Relaxed surfaces of Ir4Sb3Sn (Pmmn)

Miller indices refer to the conventional cell with roughly a = 4.0 Å, b = 5.6 Å, c = 13.9 Å. A slab's termination, or an adsorbate's site, needn't be the most stable one. Unless it was free, the lattice is the bulk crystal's, which may come from another functional.

A (001) slab (8 Ir, 6 Sb and 2 Sn atoms), relaxed in r2SCAN:
16
Lattice="4.0252 0 0 0 5.5623 0 0 0 27.0812" pbc="T T F"
Sb 1.006 1.391 7.257
Ir 3.019 0.027 8.484
Ir 3.019 2.754 8.484
Sb 1.006 4.172 9.411
Sb 3.019 1.391 10.713
Ir 1.006 2.804 11.756
Ir 1.006 5.54 11.756
Sn 3.019 4.172 13.003
Sn 1.006 1.391 14.078
Ir 3.019 0.023 15.325
Ir 3.019 2.759 15.325
Sb 1.006 4.172 16.368
Sb 3.019 1.391 17.67
Ir 1.006 2.808 18.597
Ir 1.006 5.535 18.597
Sb 3.019 4.172 19.824

A (112) slab (32 Ir, 24 Sb and 8 Sn atoms), relaxed in r2SCAN:
64
Lattice="6.866 0 0 -2.1464 15.3759 0 0 0 26.136" pbc="T T F"
Sb -0.295 8.492 7.227
Sb 2.788 7.607 8.036
Sb 3.597 11.312 8.21
Sb -1.913 15.119 8.301
Sn 1.453 3.803 8.544
Ir 6.119 2.231 8.742
Ir 0.586 6.306 8.651
Ir 1.549 9.797 8.793
Ir 2.705 13.744 8.842
Sn 5.188 4.688 8.898
Sb 0.47 12.343 8.879
Sb 3.933 0.844 8.99
Ir -1.11 10.177 9.044
Ir 5.084 7.454 9.132
Ir 1.575 1.493 9.92
Ir 2.901 5.539 9.969
Ir -1.787 13.078 10.142
Ir 3.699 9.351 10.429
Sb 0.492 6.156 11.264
Sn 6.06 2.305 11.36
Ir -0.737 8.633 11.435
Sb 1.43 10.114 11.4
Sb 2.806 13.829 11.427
Ir 0.469 12.553 11.63
Ir 3.747 0.861 11.658
Sn 2.693 3.365 11.681
Ir 5.015 4.79 11.699
Sb -0.768 14.966 11.74
Sb 3.871 7.139 11.842
Sb 5.017 11.084 11.969
Ir 0.432 4.081 13.029
Ir 1.585 7.93 12.963
Ir 6.007 0.23 13.107
Ir 2.708 11.757 13.173
Sb -0.725 8.602 14.167
Sb 0.422 12.547 14.294
Sb 5.061 4.72 14.396
Ir -0.722 14.896 14.437
Sn 3.746 0.945 14.455
Ir 2.692 3.449 14.478
Ir 3.824 7.133 14.506
Sb 1.487 5.857 14.709
Sb 2.863 9.573 14.736
Ir 5.029 11.053 14.701
Sn 0.379 2.006 14.776
Sb 3.801 13.53 14.872
Ir 0.594 10.336 15.707
Ir -0.786 6.608 15.994
Ir 4.864 2.817 16.216
Ir 1.392 14.148 16.167
Ir -0.791 12.233 17.004
Sb 2.506 3.467 17.146
Ir 5.402 9.51 17.092
Sn -0.896 14.998 17.238
Ir 1.588 5.942 17.294
Sb 3.823 7.344 17.258
Ir 2.744 9.889 17.343
Ir 0.32 2.079 17.394
Ir 3.706 13.381 17.485
Sn 4.986 0.507 17.592
Sb 6.206 4.568 17.835
Sb 0.696 8.375 17.926
Sb 1.505 12.079 18.1
Sb 4.588 11.194 18.909

A (102) slab (24 Ir, 18 Sb and 6 Sn atoms), relaxed in r2SCAN:
48
Lattice="5.5623 0 0 0 16.0839 0 0 0 23.638" pbc="T T F"
Sb 4.172 8.074 7.206
Sb 4.172 15.997 7.155
Sb 4.172 12.082 7.292
Sn 4.172 3.966 7.542
Ir 0.02 1.837 8.365
Ir 2.761 1.837 8.365
Ir 0.015 6.099 8.392
Ir 2.766 6.099 8.392
Ir 2.788 10.048 8.478
Ir 5.555 10.048 8.478
Ir 0.004 14.11 8.499
Ir 2.777 14.11 8.499
Sn 1.391 3.956 9.348
Sb 1.391 8.044 9.506
Sb 1.391 12.068 9.451
Sb 1.391 16.079 9.628
Sn 4.172 1.956 10.626
Sb 4.172 6.031 10.595
Sb 4.172 10.041 10.678
Sb 4.172 14.086 10.701
Ir 0.011 4.039 11.72
Ir 2.77 4.039 11.72
Ir 2.791 8.019 11.837
Ir 5.552 8.019 11.837
Ir 0.01 12.061 11.801
Ir 2.771 12.061 11.801
Ir 2.793 16.04 11.918
Ir 5.551 16.04 11.918
Sb 1.391 5.993 12.937
Sn 1.391 2.039 13.012
Sb 1.391 10.039 12.96
Sb 1.391 14.049 13.043
Sb 4.172 4 14.01
Sb 4.172 12.035 14.132
Sb 4.172 8.012 14.187
Sn 4.172 0.039 14.29
Ir 2.785 5.97 15.139
Ir 5.558 5.97 15.139
Ir 0.007 10.032 15.16
Ir 2.774 10.032 15.16
Ir 2.797 13.98 15.246
Ir 5.547 13.98 15.246
Ir 2.801 2.159 15.273
Ir 5.542 2.159 15.273
Sn 1.391 0.03 16.096
Sb 1.391 7.998 16.346
Sb 1.391 12.005 16.432
Sb 1.391 4.082 16.483

A (103) slab (32 Ir, 24 Sb and 8 Sn atoms), relaxed in r2SCAN:
64
Lattice="5.5623 0 0 0 18.4311 0 0 0 27.2773" pbc="T T F"
Sb 4.172 6.919 7.22
Ir 0.006 4.843 8.039
Ir 2.775 4.843 8.039
Sb 4.172 10.789 8.097
Sn 1.391 2.658 8.624
Sb 4.172 14.593 8.676
Ir 2.786 8.582 8.877
Ir 5.558 8.582 8.877
Sb 1.391 6.42 9.487
Sn 4.172 0.005 9.682
Ir 0.007 12.493 9.666
Ir 2.774 12.493 9.666
Sb 4.172 4.202 10.118
Ir 0.021 16.236 10.22
Ir 2.76 16.236 10.22
Sb 1.391 10.326 10.269
Ir 0 1.989 10.836
Ir 2.781 1.989 10.836
Sb 4.172 8.132 11.046
Sb 1.391 14.213 11.151
Sn 1.391 18.161 11.556
Ir 0.002 5.912 11.762
Ir 2.779 5.912 11.762
Sb 4.172 12.068 11.828
Sb 1.391 3.669 12.423
Sn 4.172 15.948 12.47
Ir 0.007 9.882 12.575
Ir 2.774 9.882 12.575
Sb 4.172 1.529 13.115
Sb 1.391 7.669 13.266
Ir 2.791 13.749 13.382
Ir 5.553 13.749 13.382
Ir 0.01 17.809 13.895
Ir 2.771 17.809 13.895
Sb 4.172 5.458 14.011
Sb 1.391 11.598 14.163
Ir 2.788 3.245 14.702
Ir 5.555 3.245 14.702
Sn 1.391 15.61 14.807
Sb 4.172 9.458 14.854
Sb 1.391 1.059 15.449
Ir 2.783 7.215 15.515
Ir 5.56 7.215 15.515
Sn 4.172 13.397 15.722
Sb 4.172 17.345 16.127
Sb 1.391 4.995 16.231
Ir 0 11.138 16.442
Ir 2.781 11.138 16.442
Sb 4.172 2.801 17.008
Ir 2.803 15.322 17.057
Ir 5.541 15.322 17.057
Sb 1.391 8.925 17.159
Ir 2.789 0.634 17.612
Ir 5.555 0.634 17.612
Sn 1.391 13.122 17.595
Sb 4.172 6.707 17.791
Ir 0.004 4.545 18.4
Ir 2.777 4.545 18.4
Sb 1.391 16.965 18.601
Sn 4.172 10.469 18.653
Sb 1.391 2.338 19.18
Ir 2.787 8.284 19.238
Ir 5.557 8.284 19.238
Sb 1.391 6.208 20.057
